Relaxed surfaces of TlBiO2 (C2/c)

Miller indices refer to the conventional cell with roughly a = 7.7 Å, b = 10.5 Å, c = 5.7 Å, beta = 131.5°. A slab's termination, or an adsorbate's site, needn't be the most stable one. Unless it was free, the lattice is the bulk crystal's, which may come from another functional.

A (010) slab (6 Bi, 12 O and 6 Tl atoms), relaxed in r2SCAN:
24
Lattice="5.6309 0 0 -0.7302 5.8023 0 0 0 28.0713" pbc="T T F"
Tl 4.223 0 7.219
Bi 1.043 2.901 7.675
O 2.645 1.592 8.501
O 5.071 4.21 8.501
O -0.173 1.589 8.834
O 2.258 4.213 8.834
Bi 3.858 2.901 9.667
Tl 1.408 0 10.104
Tl 1.043 2.901 12.598
Bi 4.223 0 13.04
O 2.625 1.314 13.872
O -0.54 4.489 13.872
O 5.44 1.314 14.2
O 2.276 4.489 14.2
Bi 1.408 0 15.031
Tl 3.858 2.901 15.473
Tl 4.223 0 17.967
Bi 1.043 2.901 18.404
O 2.642 1.589 19.238
O 5.074 4.213 19.238
O -0.171 1.592 19.57
O 2.256 4.21 19.57
Bi 3.858 2.901 20.397
Tl 1.408 0 20.853

A (010) slab (8 Bi, 16 O and 8 Tl atoms), relaxed in r2SCAN with the first 14 atoms held:
32
Lattice="5.6309 0 0 -0.7302 5.8023 0 0 0 33.4395" pbc="T T F"
Bi 4.223 0 13.04
O 2.625 1.314 13.872
O -0.54 4.489 13.872
O 5.441 1.314 14.199
O 2.275 4.489 14.199
Bi 1.408 0 15.031
Tl 3.858 2.901 15.473
Tl 4.223 0 17.966
Bi 1.043 2.901 18.408
O 2.64 1.587 19.241
O 5.076 4.215 19.241
O -0.175 1.587 19.567
O 2.26 4.215 19.567
Bi 3.858 2.901 20.399
Tl 4.223 0 7.219
Bi 1.043 2.901 7.675
O 2.645 1.592 8.501
O 5.071 4.21 8.501
O -0.173 1.589 8.834
O 2.258 4.213 8.834
Bi 3.858 2.901 9.667
Tl 1.408 0 10.104
Tl 1.043 2.901 12.598
Tl 1.408 0 20.841
Tl 1.043 2.901 23.335
Bi 4.223 0 23.772
O 2.624 1.312 24.606
O -0.538 4.49 24.606
O 5.436 1.309 24.938
O 2.28 4.493 24.938
Bi 1.408 0 25.765
Tl 3.858 2.901 26.221
